Relaxed structures from a DFT study of a free-standing (001) film of 6 cation layers cut from α-PbO2-type (Pbcn) GeO2; indexed on a 4.3 × 5.3 × 4.8 Å cell, bare

They can include metastable forms, forms that only their symmetry keeps from distorting, and reference structures, such as a clean host or a free molecule. Many lattices were held, and may come from another functional. Learned potentials proposed many of the starting structures, and made any amorphous part.

A film (12 Ge and 24 O atoms), relaxed in r2SCAN+rVV10:
36
Lattice="4.3053 0 0 0 5.3237 0 0 0 27.9" pbc="T T F"
O 3.581 1.978 6.997
O 2.919 4.639 6.997
Ge 3.859 0.53 7.924
Ge 2.642 3.191 7.925
O 1.364 2.204 8.662
O 0.831 4.866 8.663
O 3.172 0.645 9.606
O 3.327 3.307 9.606
Ge 2.13 1.99 10.357
Ge 0.063 4.652 10.357
O 0.975 0.789 11.159
O 1.217 3.451 11.159
O 3.155 2.196 11.948
O 3.342 4.858 11.947
Ge 4.301 0.986 12.761
Ge 2.194 3.648 12.761
O 1.161 2.212 13.561
O 1.029 4.874 13.561
O 3.314 0.739 14.34
O 3.181 3.4 14.339
Ge 2.148 1.965 15.14
Ge 0.041 4.627 15.139
O 1.002 0.754 15.953
O 1.189 3.416 15.953
O 3.127 2.161 16.742
O 3.369 4.823 16.742
Ge 4.282 0.961 17.543
Ge 2.215 3.623 17.543
O 1.019 2.305 18.294
O 1.173 4.967 18.294
O 3.516 0.747 19.238
O 2.982 3.409 19.238
Ge 1.705 2.421 19.976
Ge 0.488 5.083 19.976
O 1.427 0.972 20.903
O 0.765 3.634 20.903
